Relaxed structures from a DFT study of the Σ89 (994)[1-10] symmetric tilt grain boundary in bcc Ta

They can include metastable forms and reference structures, such as a clean host or a free molecule. Learned potentials proposed many of the starting structures, and made any amorphous part.

One form of the boundary (Ta208), relaxed in r2SCAN:
208
Lattice="9.3474 0 0 2.3369 15.5888 0 0 0 26.0485" pbc="T T T"
Ta 7.027 6.197 0.145
Ta 2.343 6.212 0.156
Ta 9.347 13.149 0.536
Ta 4.679 13.192 0.566
Ta 4.673 4.62 0.738
Ta 9.366 4.646 0.654
Ta 2.353 11.618 0.985
Ta 7.007 11.629 0.968
Ta 2.332 3.082 1.085
Ta 7.03 3.084 1.073
Ta 4.668 10.088 1.419
Ta 9.368 1.513 1.529
Ta 9.37 10.112 1.468
Ta 4.67 1.53 1.599
Ta 7.033 8.483 1.921
Ta 2.322 8.467 1.959
Ta 9.348 15.448 2.136
Ta 4.7 15.472 2.161
Ta 4.682 6.924 2.38
Ta 9.341 6.954 2.355
Ta 7.035 13.906 2.641
Ta 2.331 13.823 2.673
Ta 2.335 5.367 2.828
Ta 7.012 5.41 2.794
Ta 9.372 3.819 3.429
Ta 4.675 12.395 3.479
Ta 6.922 10.718 3.597
Ta 7.12 2.129 3.652
Ta 2.286 2.153 3.721
Ta 2.39 10.678 3.678
Ta 4.694 3.669 3.768
Ta 9.318 12.21 3.817
Ta 4.729 9.083 4.029
Ta 9.318 0.477 4.106
Ta 9.263 9.202 4.174
Ta 4.762 0.617 4.257
Ta 7.017 7.733 4.824
Ta 9.402 6.295 5.022
Ta 4.64 6.293 5.072
Ta 9.4 14.892 5.082
Ta 2.352 8.029 5.174
Ta 4.633 15.136 5.216
Ta 7.093 4.532 5.302
Ta 6.91 13.153 5.267
Ta 2.283 4.452 5.414
Ta 2.424 12.961 5.402
Ta 0.491 2.064 6.118
Ta 3.51 2.074 6.208
Ta 4.146 10.588 6.16
Ta 10.492 10.57 6.209
Ta 6.532 2.041 6.282
Ta 7.472 10.584 6.253
Ta 4.743 4.448 7.005
Ta 9.247 12.964 7.016
Ta 9.247 4.55 7.101
Ta 4.774 13.147 7.143
Ta 7.057 15.138 7.205
Ta 6.994 6.317 7.328
Ta 9.325 7.97 7.317
Ta 2.287 14.899 7.325
Ta 2.348 6.269 7.401
Ta 4.675 7.757 7.569
Ta 2.253 0.622 8.153
Ta 2.409 9.2 8.239
Ta 7.043 0.479 8.316
Ta 6.953 9.102 8.39
Ta 2.36 12.207 8.572
Ta 9.243 2.134 8.748
Ta 4.73 2.151 8.699
Ta 2.31 3.666 8.658
Ta 9.282 10.687 8.739
Ta 4.765 10.728 8.812
Ta 7.006 3.829 8.954
Ta 7.007 12.414 8.969
Ta 4.67 5.385 9.572
Ta 9.368 5.423 9.619
Ta 9.354 13.826 9.745
Ta 4.652 13.92 9.772
Ta 2.354 6.95 10.03
Ta 7 6.946 10.057
Ta 2.34 15.466 10.259
Ta 6.991 15.473 10.279
Ta 4.655 8.485 10.493
Ta 9.36 8.485 10.463
Ta 2.346 1.548 10.811
Ta 6.994 1.531 10.881
Ta 2.317 10.123 10.936
Ta 7.008 10.097 11.012
Ta 4.672 3.096 11.326
Ta 9.346 3.09 11.336
Ta 4.686 11.641 11.443
Ta 9.316 11.623 11.43
Ta 2.325 4.626 11.703
Ta 7.01 4.659 11.731
Ta 2.332 13.161 11.838
Ta 7.006 13.203 11.891
Ta 4.66 6.204 12.258
Ta 9.345 6.222 12.267
Ta 4.67 14.8 12.433
Ta 9.35 14.774 12.461
Ta 2.324 7.787 12.709
Ta 6.999 7.81 12.728
Ta 4.669 0.808 12.997
Ta 9.353 0.826 12.986
Ta 4.658 9.391 13.169
Ta 9.341 9.377 13.181
Ta 2.337 2.44 13.56
Ta 7.005 2.397 13.591
Ta 2.319 10.943 13.678
Ta 7.011 10.969 13.762
Ta 4.678 3.96 13.992
Ta 9.331 3.97 14.01
Ta 4.655 12.505 14.097
Ta 9.352 12.507 14.11
Ta 7.016 5.501 14.443
Ta 2.314 5.477 14.492
Ta 2.317 14.076 14.553
Ta 7.014 14.059 14.624
Ta 4.651 7.106 14.945
Ta 9.362 7.121 14.983
Ta 2.337 0.141 15.16
Ta 6.985 0.117 15.185
Ta 2.344 8.634 15.379
Ta 7.002 8.665 15.404
Ta 4.65 1.682 15.665
Ta 9.354 1.765 15.697
Ta 4.672 10.179 15.818
Ta 9.35 10.222 15.852
Ta 7.009 3.194 16.504
Ta 2.313 11.77 16.454
Ta 4.762 4.871 16.621
Ta 9.294 4.911 16.702
Ta 9.399 13.436 16.745
Ta 4.565 13.46 16.676
Ta 2.366 3.379 16.841
Ta 6.99 11.919 16.792
Ta 6.956 6.506 17.053
Ta 2.367 15.111 17.13
Ta 2.421 6.387 17.198
Ta 6.922 14.971 17.282
Ta 4.667 7.856 17.849
Ta 2.283 9.293 18.047
Ta 2.285 0.696 18.106
Ta 7.044 9.296 18.096
Ta 7.051 0.452 18.24
Ta 9.332 7.56 18.198
Ta 4.774 2.435 18.292
Ta 4.591 11.057 18.326
Ta 9.26 2.627 18.426
Ta 9.401 11.137 18.438
Ta 11.193 13.525 19.143
Ta 1.193 5.019 19.233
Ta 7.538 5.001 19.185
Ta 8.175 13.515 19.232
Ta 4.212 5.004 19.277
Ta 5.152 13.548 19.306
Ta 2.438 2.625 20.041
Ta 6.941 11.141 20.03
Ta 2.437 11.039 20.126
Ta 4.627 0.451 20.229
Ta 6.911 2.441 20.168
Ta 9.397 0.69 20.349
Ta 2.359 7.619 20.341
Ta 4.69 9.272 20.352
Ta 9.336 9.319 20.425
Ta 7.009 7.832 20.594
Ta 9.431 14.967 21.177
Ta 9.275 6.389 21.263
Ta 4.641 15.11 21.34
Ta 4.732 6.487 21.414
Ta 9.324 3.382 21.596
Ta 9.375 11.923 21.683
Ta 6.954 13.438 21.723
Ta 2.403 4.901 21.764
Ta 6.919 4.861 21.836
Ta 2.441 13.455 21.772
Ta 4.677 3.175 21.993
Ta 4.678 11.76 21.978
Ta 2.316 10.166 22.643
Ta 7.015 10.204 22.596
Ta 7.033 1.669 22.797
Ta 2.33 1.763 22.77
Ta 4.684 8.643 23.081
Ta 9.33 8.639 23.054
Ta 4.694 0.115 23.303
Ta 9.344 0.122 23.284
Ta 2.324 7.104 23.487
Ta 7.029 7.103 23.517
Ta 9.339 14.041 23.836
Ta 4.69 14.058 23.906
Ta 4.676 5.492 24.036
Ta 9.367 5.465 23.961
Ta 7.012 12.493 24.35
Ta 2.338 12.499 24.36
Ta 6.998 3.947 24.467
Ta 2.368 3.966 24.454
Ta 9.359 10.963 24.727
Ta 4.675 10.93 24.755
Ta 4.679 2.386 24.916
Ta 9.352 2.427 24.863
Ta 2.339 9.367 25.291
Ta 7.025 9.385 25.282
Ta 2.335 0.815 25.485
Ta 7.014 0.789 25.458
Ta 9.36 7.801 25.734
Ta 4.685 7.779 25.752
Ta 2.332 14.763 26.01
Ta 7.015 14.781 26.021

One form of the boundary (Ta208), relaxed in r2SCAN:
208
Lattice="9.3474 0 0 -2.3369 15.5888 0 0 0 26.0484" pbc="T T T"
Ta 7.005 5.5 0.039
Ta 0.019 12.505 0.385
Ta 4.669 12.507 0.373
Ta -0.004 3.96 0.491
Ta 4.69 3.97 0.473
Ta 7.01 10.969 0.72
Ta 2.355 10.942 0.805
Ta 2.337 2.44 0.922
Ta 7.016 2.397 0.892
Ta 0.016 9.391 1.313
Ta 4.68 9.376 1.302
Ta 0.005 0.808 1.485
Ta 4.669 0.826 1.496
Ta 2.349 7.787 1.773
Ta 7.022 7.81 1.754
Ta 0.004 14.8 2.049
Ta 4.671 14.774 2.021
Ta 0.014 6.204 2.224
Ta 4.676 6.222 2.216
Ta 2.342 13.161 2.644
Ta 7.016 13.203 2.591
Ta 2.349 4.626 2.779
Ta 7.011 4.658 2.751
Ta -0.012 11.641 3.04
Ta 4.675 3.09 3.147
Ta 4.705 11.623 3.052
Ta 0.002 3.095 3.157
Ta 2.356 10.123 3.546
Ta 7.013 10.097 3.471
Ta 7.027 1.53 3.601
Ta 2.328 1.548 3.671
Ta 0.019 8.485 3.989
Ta 4.661 8.485 4.019
Ta -2.317 15.473 4.203
Ta 2.333 15.466 4.223
Ta 7.021 6.946 4.425
Ta 2.32 6.95 4.452
Ta 4.667 13.826 4.737
Ta 0.022 13.92 4.71
Ta 0.004 5.385 4.91
Ta 4.653 5.423 4.863
Ta 7.015 3.829 5.528
Ta 7.014 12.413 5.514
Ta 4.778 2.134 5.734
Ta -0.092 10.728 5.671
Ta 4.739 10.687 5.743
Ta -0.057 2.15 5.784
Ta 2.364 3.666 5.824
Ta 2.314 12.207 5.91
Ta 7.068 9.102 6.092
Ta 6.978 0.479 6.167
Ta 2.265 9.2 6.244
Ta 2.421 0.622 6.329
Ta -0.001 7.757 6.913
Ta 2.325 6.269 7.082
Ta 7.027 6.317 7.154
Ta 4.696 7.97 7.165
Ta 2.386 14.898 7.157
Ta -0.1 13.147 7.339
Ta 6.964 15.138 7.278
Ta 4.774 4.55 7.381
Ta -0.069 4.448 7.477
Ta 4.774 12.964 7.466
Ta 7.49 2.041 8.2
Ta 6.549 10.585 8.229
Ta 1.165 2.074 8.274
Ta 0.527 10.588 8.322
Ta 3.529 10.57 8.274
Ta 4.183 2.064 8.364
Ta 2.39 4.451 9.069
Ta 2.249 12.961 9.081
Ta 6.928 4.532 9.18
Ta 7.111 13.154 9.215
Ta 2.321 8.028 9.309
Ta 0.04 15.136 9.267
Ta 0.034 6.293 9.411
Ta 4.621 14.893 9.4
Ta 4.62 6.296 9.46
Ta 7.004 7.733 9.658
Ta -0.088 0.618 10.225
Ta 4.758 9.202 10.308
Ta 4.703 0.477 10.377
Ta -0.055 9.083 10.453
Ta -0.02 3.669 10.714
Ta 4.703 12.21 10.665
Ta 6.901 2.129 10.83
Ta 2.388 2.153 10.761
Ta 2.283 10.678 10.805
Ta 7.099 10.718 10.885
Ta -0.001 12.395 11.003
Ta 4.649 3.819 11.053
Ta 2.339 5.367 11.654
Ta 7.009 5.41 11.688
Ta 2.343 13.823 11.809
Ta 6.986 13.906 11.841
Ta -0.009 6.924 12.102
Ta 4.68 6.955 12.128
Ta 4.673 15.448 12.346
Ta -0.026 15.472 12.322
Ta 2.351 8.468 12.524
Ta 6.988 8.483 12.561
Ta 0.004 1.53 12.883
Ta 4.653 1.513 12.954
Ta 4.651 10.112 13.014
Ta 0.005 10.088 13.063
Ta 2.341 3.082 13.397
Ta 6.991 3.084 13.409
Ta 2.321 11.618 13.497
Ta 7.014 11.629 13.515
Ta 0.001 4.62 13.744
Ta 4.655 4.646 13.829
Ta 4.674 13.149 13.946
Ta -0.005 13.192 13.916
Ta 2.331 6.212 14.326
Ta 6.994 6.198 14.337
Ta 2.342 14.763 14.52
Ta 7.006 14.781 14.509
Ta -0.011 7.779 14.778
Ta 4.661 7.802 14.797
Ta 2.339 0.815 15.046
Ta 7.007 0.789 15.073
Ta 2.334 9.367 15.24
Ta 6.997 9.385 15.248
Ta -0.005 2.386 15.615
Ta 4.669 2.428 15.668
Ta -0.001 10.93 15.775
Ta 4.662 10.963 15.804
Ta 7.023 3.948 16.064
Ta 2.305 3.966 16.076
Ta 2.336 12.499 16.171
Ta 7.009 12.493 16.181
Ta -0.003 5.492 16.495
Ta 4.654 5.466 16.57
Ta -0.016 14.058 16.625
Ta 4.683 14.041 16.695
Ta 2.35 7.104 17.043
Ta 6.992 7.104 17.013
Ta 4.677 0.123 17.247
Ta 9.327 0.116 17.227
Ta -0.011 8.643 17.449
Ta 4.691 8.639 17.476
Ta 6.988 1.669 17.734
Ta 2.344 1.763 17.761
Ta 2.358 10.166 17.887
Ta 7.007 10.204 17.934
Ta -0.004 3.175 18.538
Ta -0.004 11.76 18.553
Ta 7.102 4.861 18.695
Ta 2.271 4.902 18.767
Ta 4.646 11.923 18.848
Ta 7.067 13.438 18.808
Ta 2.233 13.455 18.758
Ta 4.697 3.382 18.934
Ta -0.058 6.487 19.116
Ta 0.033 15.109 19.191
Ta 4.746 6.389 19.268
Ta 4.59 14.967 19.353
Ta 7.012 7.832 19.937
Ta 4.685 9.319 20.106
Ta 4.624 0.69 20.182
Ta 2.314 7.619 20.189
Ta -0.017 9.272 20.179
Ta 0.047 0.451 20.302
Ta 7.111 2.442 20.363
Ta 2.237 11.039 20.405
Ta 2.236 2.625 20.49
Ta 7.08 11.141 20.501
Ta -0.479 13.548 21.224
Ta 0.462 5.004 21.254
Ta 3.481 5.019 21.298
Ta 6.484 5.001 21.346
Ta 5.846 13.515 21.298
Ta 2.827 13.525 21.388
Ta 4.761 2.628 22.105
Ta 4.62 11.137 22.093
Ta -0.1 2.435 22.239
Ta 0.083 11.057 22.204
Ta 6.97 0.453 22.291
Ta 4.689 7.561 22.333
Ta 2.389 0.696 22.424
Ta 6.977 9.296 22.435
Ta 2.391 9.293 22.484
Ta 0.006 7.856 22.682
Ta 7.099 14.971 23.249
Ta 2.253 6.387 23.332
Ta 2.307 15.112 23.401
Ta 7.066 6.506 23.477
Ta 2.308 3.379 23.689
Ta 7.031 11.919 23.738
Ta 4.727 4.911 23.829
Ta 4.622 13.436 23.785
Ta -0.088 4.871 23.909
Ta 0.109 13.46 23.855
Ta 7.012 3.194 24.027
Ta 2.361 11.77 24.077
Ta 0.002 10.179 24.713
Ta 4.672 10.221 24.678
Ta 4.668 1.765 24.833
Ta 0.024 1.682 24.865
Ta 7.019 8.665 25.126
Ta 2.33 8.634 25.152
Ta 7.037 0.117 25.346
Ta 2.337 0.14 25.37
Ta 4.659 7.121 25.548
Ta 0.023 7.106 25.585
Ta 7.007 14.058 25.907
Ta 2.36 5.477 26.038
Ta 2.357 14.076 25.978

One form of the boundary (Ta206), relaxed in r2SCAN:
206
Lattice="9.3474 0 0 2.3369 15.5888 0 0 0 25.8894" pbc="T T T"
Ta 2.336 6.169 0.182
Ta 7.037 6.161 0.18
Ta 9.363 13.136 0.508
Ta 4.677 13.192 0.509
Ta 4.684 4.596 0.743
Ta 9.36 4.595 0.704
Ta 7.011 11.622 0.946
Ta 2.359 11.61 0.975
Ta 2.338 3.044 1.081
Ta 7.029 3.064 1.154
Ta 4.673 10.063 1.427
Ta 9.374 10.084 1.447
Ta 4.66 1.483 1.584
Ta 9.387 1.476 1.569
Ta 7.043 8.451 1.921
Ta 2.33 8.45 1.959
Ta 9.366 15.43 2.15
Ta 4.682 15.44 2.155
Ta 4.691 6.908 2.39
Ta 9.349 6.919 2.381
Ta 7.032 13.882 2.636
Ta 2.337 13.835 2.672
Ta 2.339 5.341 2.848
Ta 7.026 5.374 2.868
Ta 4.67 12.383 3.45
Ta 9.355 3.744 3.516
Ta 4.688 3.735 3.564
Ta 6.922 10.71 3.569
Ta 2.34 2.119 3.722
Ta 2.413 10.671 3.668
Ta 9.329 12.178 3.688
Ta 7.046 2.092 3.786
Ta 4.744 9.083 4.061
Ta 4.798 0.538 4.229
Ta 9.262 0.498 4.2
Ta 9.274 9.184 4.153
Ta 7.026 7.709 4.789
Ta 9.369 14.729 4.944
Ta 9.385 6.257 5.021
Ta 4.653 6.259 5.067
Ta 2.366 7.999 5.123
Ta 4.664 15.167 5.235
Ta 6.862 13.144 5.281
Ta 7.015 4.345 5.39
Ta 2.339 4.434 5.416
Ta 2.444 13.018 5.387
Ta 0.816 2.07 6.145
Ta 4.171 10.656 6.141
Ta 3.785 2.066 6.162
Ta 7.457 10.56 6.211
Ta 10.513 10.566 6.17
Ta 6.989 1.693 6.56
Ta 9.237 12.892 6.926
Ta 4.774 4.48 7.058
Ta 9.246 4.501 7.058
Ta 4.747 13.215 7.144
Ta 7.021 6.339 7.271
Ta 9.34 7.98 7.291
Ta 11.382 15.049 7.278
Ta 7.318 15.122 7.258
Ta 2.333 6.264 7.389
Ta 4.674 7.785 7.515
Ta 2.32 0.589 8.078
Ta 2.414 9.229 8.202
Ta 6.952 9.124 8.358
Ta 2.324 3.565 8.528
Ta 9.137 2.068 8.648
Ta 2.323 12.3 8.561
Ta 4.863 2.086 8.656
Ta 9.293 10.726 8.702
Ta 4.75 10.776 8.779
Ta 7.016 3.943 8.892
Ta 7.034 12.479 8.924
Ta 4.649 5.433 9.548
Ta 9.382 5.434 9.558
Ta 9.33 13.999 9.564
Ta 4.645 13.946 9.767
Ta 2.342 6.991 9.972
Ta 7.002 6.987 10.02
Ta 2.36 15.451 10.206
Ta 6.948 15.46 10.238
Ta 4.649 8.528 10.445
Ta 9.358 8.524 10.418
Ta 6.997 1.48 10.601
Ta 2.318 1.573 10.71
Ta 2.314 10.173 10.888
Ta 7.013 10.14 10.955
Ta 4.689 3.101 11.241
Ta 9.312 3.095 11.239
Ta 9.327 11.697 11.347
Ta 4.673 11.677 11.409
Ta 2.319 4.62 11.613
Ta 7.009 4.683 11.676
Ta 2.299 13.194 11.788
Ta 7.021 13.221 11.827
Ta 4.66 6.23 12.193
Ta 9.342 6.237 12.202
Ta 9.342 14.821 12.334
Ta 4.66 14.814 12.407
Ta 2.322 7.819 12.654
Ta 7.002 7.847 12.674
Ta 4.673 0.84 12.911
Ta 9.328 0.839 12.901
Ta 4.647 9.428 13.125
Ta 9.349 9.42 13.127
Ta 7.007 2.397 13.454
Ta 2.321 2.453 13.453
Ta 2.324 10.994 13.649
Ta 7 10.993 13.688
Ta 4.674 3.966 13.89
Ta 9.325 3.979 13.92
Ta 9.346 12.545 14.026
Ta 4.656 12.524 14.099
Ta 2.31 5.505 14.391
Ta 7.011 5.526 14.372
Ta 2.297 14.112 14.514
Ta 7.024 14.106 14.529
Ta 4.641 7.138 14.865
Ta 9.354 7.139 14.904
Ta 7.002 0.149 15.099
Ta 2.318 0.159 15.095
Ta 2.335 8.669 15.326
Ta 6.993 8.681 15.335
Ta 4.652 1.707 15.58
Ta 9.347 1.754 15.617
Ta 4.658 10.215 15.812
Ta 9.346 10.248 15.793
Ta 7.014 3.205 16.395
Ta 4.763 4.879 16.513
Ta 2.329 11.845 16.461
Ta 6.996 11.853 16.509
Ta 2.356 3.411 16.633
Ta 9.271 4.918 16.613
Ta 4.639 13.497 16.731
Ta 9.344 13.469 16.666
Ta 6.941 6.505 17.006
Ta 2.41 6.405 17.098
Ta 2.422 15.09 17.144
Ta 6.886 15.051 17.173
Ta 4.658 7.879 17.734
Ta 2.315 0.86 17.889
Ta 2.3 9.332 17.966
Ta 7.031 9.33 18.012
Ta 9.318 7.59 18.068
Ta 7.02 0.422 18.18
Ta 4.822 2.445 18.226
Ta 9.241 2.571 18.332
Ta 4.67 11.244 18.335
Ta 9.345 11.155 18.361
Ta 7.513 4.933 19.085
Ta 1.171 5.022 19.115
Ta 7.899 13.523 19.107
Ta 10.868 13.519 19.089
Ta 4.227 5.029 19.156
Ta 4.695 13.896 19.505
Ta 2.447 2.697 19.871
Ta 2.439 11.087 20.002
Ta 6.91 11.108 20.003
Ta 6.937 2.374 20.089
Ta 0.302 0.54 20.223
Ta 4.366 0.467 20.202
Ta 2.344 7.609 20.236
Ta 4.663 9.25 20.216
Ta 9.351 9.324 20.334
Ta 7.01 7.804 20.46
Ta 9.364 15 21.023
Ta 9.271 6.359 21.147
Ta 4.732 6.465 21.303
Ta 9.362 3.289 21.506
Ta 9.36 12.024 21.473
Ta 2.391 4.863 21.647
Ta 2.547 13.521 21.592
Ta 6.822 13.503 21.601
Ta 6.934 4.812 21.724
Ta 4.668 11.645 21.837
Ta 4.65 3.11 21.869
Ta 2.355 1.59 22.508
Ta 2.303 10.155 22.503
Ta 7.035 10.155 22.492
Ta 7.039 1.643 22.712
Ta 9.342 8.598 22.917
Ta 4.682 8.602 22.965
Ta 4.737 0.129 23.183
Ta 9.325 0.138 23.151
Ta 2.326 7.065 23.363
Ta 7.035 7.061 23.39
Ta 4.687 14.109 23.546
Ta 9.366 14.016 23.655
Ta 9.371 5.415 23.832
Ta 4.671 5.449 23.899
Ta 2.372 12.494 24.184
Ta 6.995 12.488 24.186
Ta 2.358 3.892 24.292
Ta 7.011 3.912 24.353
Ta 4.676 10.906 24.62
Ta 9.366 10.968 24.558
Ta 9.385 2.394 24.732
Ta 4.664 2.368 24.771
Ta 2.343 9.352 25.147
Ta 7.024 9.359 25.137
Ta 2.342 0.768 25.279
Ta 7.024 0.775 25.352
Ta 4.682 7.742 25.619
Ta 9.362 7.769 25.598
Ta 2.356 14.75 25.846
Ta 7.011 14.749 25.855

One form of the boundary (Ta102), relaxed in r2SCAN:
102
Lattice="4.6737 0 0 -2.3369 15.5888 0 0 0 25.5498" pbc="T T T"
Ta 1.168 13.236 0.038
Ta 1.168 4.662 0.178
Ta -1.168 11.665 0.534
Ta 3.505 3.081 0.646
Ta 1.168 10.082 1.052
Ta 1.168 1.489 1.206
Ta -1.168 8.52 1.483
Ta 1.168 15.5 1.695
Ta 1.168 6.973 1.897
Ta -1.168 13.933 2.315
Ta 3.505 5.362 2.45
Ta 1.168 3.777 2.849
Ta 1.168 12.338 2.778
Ta 3.505 2.277 3.243
Ta -1.168 10.843 3.185
Ta 1.168 9.196 3.844
Ta 1.168 0.609 4.006
Ta 3.505 7.572 4.187
Ta 1.168 14.532 4.316
Ta 1.168 6.03 4.374
Ta 3.505 1.437 5.631
Ta 1.168 3.074 5.631
Ta 3.505 4.575 5.621
Ta -1.168 9.997 5.631
Ta 1.168 11.579 5.63
Ta -1.168 13.126 5.629
Ta 1.168 6.022 6.892
Ta 1.168 14.528 6.947
Ta 3.505 7.565 7.069
Ta 1.168 0.604 7.254
Ta 1.168 9.188 7.413
Ta 3.505 2.27 8.021
Ta -1.168 10.836 8.077
Ta 1.168 3.77 8.413
Ta 1.168 12.332 8.483
Ta 3.505 5.357 8.81
Ta -1.168 13.927 8.946
Ta 1.168 6.967 9.365
Ta 1.168 15.493 9.568
Ta -1.168 8.514 9.776
Ta 1.168 1.482 10.056
Ta 1.168 10.076 10.208
Ta 3.505 3.074 10.617
Ta -1.168 11.658 10.727
Ta 1.168 4.656 11.084
Ta 1.168 13.229 11.223
Ta 3.505 6.225 11.553
Ta -1.168 14.798 11.741
Ta 1.168 7.792 12.018
Ta 3.505 0.785 12.296
Ta -1.168 9.357 12.482
Ta 1.168 2.353 12.813
Ta 1.168 10.926 12.953
Ta 3.505 3.924 13.309
Ta -1.168 12.508 13.42
Ta 1.168 5.506 13.826
Ta 1.168 14.1 13.981
Ta 3.505 7.068 14.258
Ta 1.168 0.089 14.47
Ta 1.168 8.616 14.672
Ta 3.505 1.656 15.09
Ta -1.168 10.227 15.225
Ta 1.168 3.251 15.552
Ta 1.168 11.812 15.624
Ta 3.505 4.746 15.96
Ta -1.168 13.312 16.018
Ta 1.168 6.393 16.619
Ta 1.168 14.979 16.781
Ta -1.168 8.017 16.962
Ta 1.168 1.057 17.091
Ta 1.168 9.558 17.149
Ta 3.505 2.463 18.404
Ta 1.168 4.01 18.405
Ta 3.505 5.592 18.406
Ta -1.168 11.014 18.396
Ta 1.168 12.515 18.406
Ta -1.168 14.151 18.406
Ta 1.168 1.061 19.722
Ta 1.168 9.567 19.667
Ta -1.168 8.024 19.844
Ta 1.168 14.985 20.029
Ta 1.168 6.401 20.187
Ta -1.168 13.319 20.796
Ta 3.505 4.753 20.852
Ta 1.168 11.819 21.188
Ta 1.168 3.257 21.258
Ta -1.168 10.231 21.585
Ta 3.505 1.662 21.721
Ta 1.168 8.621 22.14
Ta 1.168 0.096 22.343
Ta 3.505 7.075 22.551
Ta 1.168 14.107 22.831
Ta 1.168 5.513 22.983
Ta -1.168 12.515 23.392
Ta 3.505 3.931 23.502
Ta 1.168 10.933 23.858
Ta 1.168 2.36 23.998
Ta -1.168 9.364 24.327
Ta 3.505 0.791 24.515
Ta 1.168 7.797 24.793
Ta -1.168 14.804 25.071
Ta 3.505 6.231 25.257

One form of the boundary (Ta102), relaxed in r2SCAN:
102
Lattice="4.6737 0 0 -2.3369 15.5888 0 0 0 25.5559" pbc="T T T"
Ta 2.164 1.146 0.273
Ta -0.183 8.138 0.471
Ta 2.164 15.176 0.719
Ta 2.153 6.553 1.037
Ta -0.182 13.591 1.215
Ta -0.193 4.982 1.549
Ta 2.142 12.029 1.647
Ta 2.151 3.458 2.006
Ta -0.19 10.476 2.072
Ta -0.172 1.852 2.58
Ta 2.165 8.827 2.701
Ta 2.171 0.257 2.958
Ta -0.178 7.221 3.144
Ta 2.169 14.356 3.332
Ta 2.154 5.706 3.935
Ta -0.167 12.711 4.002
Ta -0.243 4.092 4.353
Ta 2.1 11.107 4.36
Ta 2.081 2.545 4.511
Ta -0.246 9.575 4.526
Ta 0 1.057 5.764
Ta 0 6.549 5.764
Ta 2.337 8.137 5.764
Ta 2.337 13.534 5.764
Ta 0 15.137 5.764
Ta 2.593 2.545 7.017
Ta 0.246 9.575 7.002
Ta 0.243 4.092 7.176
Ta 2.574 11.107 7.168
Ta 0.167 12.711 7.526
Ta 2.519 5.706 7.593
Ta 2.504 14.356 8.196
Ta 0.178 7.221 8.384
Ta 2.502 0.257 8.571
Ta 2.509 8.827 8.827
Ta 0.172 1.852 8.948
Ta 2.523 3.458 9.522
Ta 0.19 10.476 9.456
Ta 2.531 12.029 9.881
Ta 0.193 4.982 9.979
Ta 0.182 13.591 10.314
Ta 2.52 6.553 10.492
Ta -2.164 15.176 10.809
Ta 0.183 8.138 11.058
Ta 2.51 1.146 11.255
Ta 2.523 9.726 11.584
Ta 0.179 2.704 11.717
Ta 0.186 11.309 12.096
Ta 2.523 4.279 12.21
Ta 2.516 12.884 12.589
Ta 0.186 5.863 12.722
Ta 0.173 14.443 13.051
Ta 2.52 7.451 13.248
Ta 0.173 0.413 13.497
Ta 0.183 9.036 13.815
Ta 2.519 1.998 13.993
Ta 2.53 10.606 14.327
Ta 0.194 3.56 14.425
Ta 2.527 5.113 14.85
Ta 0.186 12.131 14.784
Ta 2.508 13.737 15.358
Ta 0.172 6.761 15.479
Ta 0.166 15.332 15.736
Ta 2.515 8.368 15.922
Ta 0.168 1.233 16.11
Ta 0.183 9.882 16.713
Ta 2.503 2.878 16.78
Ta 0.237 4.482 17.138
Ta 2.579 11.497 17.13
Ta 2.583 6.013 17.304
Ta 0.256 13.044 17.289
Ta 2.337 0.452 18.542
Ta 0 2.055 18.542
Ta 0 7.452 18.542
Ta 2.337 9.04 18.542
Ta 2.337 14.532 18.542
Ta 2.091 6.013 19.78
Ta -0.256 13.044 19.795
Ta -0.237 4.482 19.946
Ta 2.094 11.497 19.954
Ta 2.17 2.878 20.304
Ta -0.183 9.882 20.371
Ta -0.168 1.233 20.974
Ta 2.159 8.368 21.162
Ta -0.166 15.332 21.349
Ta -0.172 6.761 21.605
Ta 2.165 13.737 21.726
Ta 2.146 5.113 22.234
Ta -0.186 12.131 22.3
Ta -0.194 3.56 22.659
Ta 2.144 10.606 22.757
Ta 2.155 1.998 23.091
Ta -0.183 9.036 23.269
Ta 4.501 0.413 23.587
Ta 2.154 7.451 23.836
Ta -0.173 14.443 24.033
Ta -0.186 5.863 24.362
Ta 2.158 12.884 24.495
Ta 2.151 4.279 24.874
Ta -0.186 11.309 24.988
Ta -0.179 2.704 25.367
Ta 2.151 9.726 25.5
